Relaxed point defects in ReW2Si6 (Fmmm)

Each is one defect in a periodic cell, named by the atoms that it adds and removes. Nearby atoms may have rearranged, and its site needn't be the most stable one. Unless it was free, the lattice is the bulk crystal's, which may come from another functional.

One interstitial H atom (HRe4Si24W8), relaxed in r2SCAN with the lattice free:
37
Lattice="0 0 7.8198 0.0022 6.7928 -11.7298 -9.0759 -0.0029 0" pbc="T T T"
W -4.536 4.564 -7.833
W -0.011 4.569 -7.827
Si -2.268 4.543 -6.522
Si -6.793 4.553 -6.506
Si -9.069 6.787 -6.547
Si -9.073 4.539 -5.226
Si -4.536 4.546 -5.229
W -6.803 4.568 -3.916
W -2.265 4.566 -3.924
Si -6.788 2.272 -2.628
Si -2.292 2.285 -2.628
Si -4.512 4.543 -2.628
Si -0.016 4.556 -2.628
Si -0.097 2.185 -1.361
Si -6.707 4.643 -1.361
Si -4.533 2.283 -1.32
Si -2.271 4.545 -1.32
H -7.94 3.413 -0.883
Re -4.536 0.023 -0.014
Re -0.003 0.021 -0.012
W -6.793 2.26 -0.007
W -2.268 2.264 -0.013
Si -6.811 0.039 1.273
Si -2.27 0.019 1.282
Si -4.536 2.286 1.298
Si -0.01 2.276 1.314
Si -4.528 0.023 2.6
Si -0.003 0.019 2.603
Si -6.806 2.286 2.594
Si -2.268 2.282 2.591
Re -6.802 0.014 3.898
Re -2.27 0.013 3.896
W -4.539 2.262 3.896
W 0 2.261 3.904
Si -4.536 0.017 5.192
Si -6.803 0.016 6.513
Si -2.278 0.013 6.51
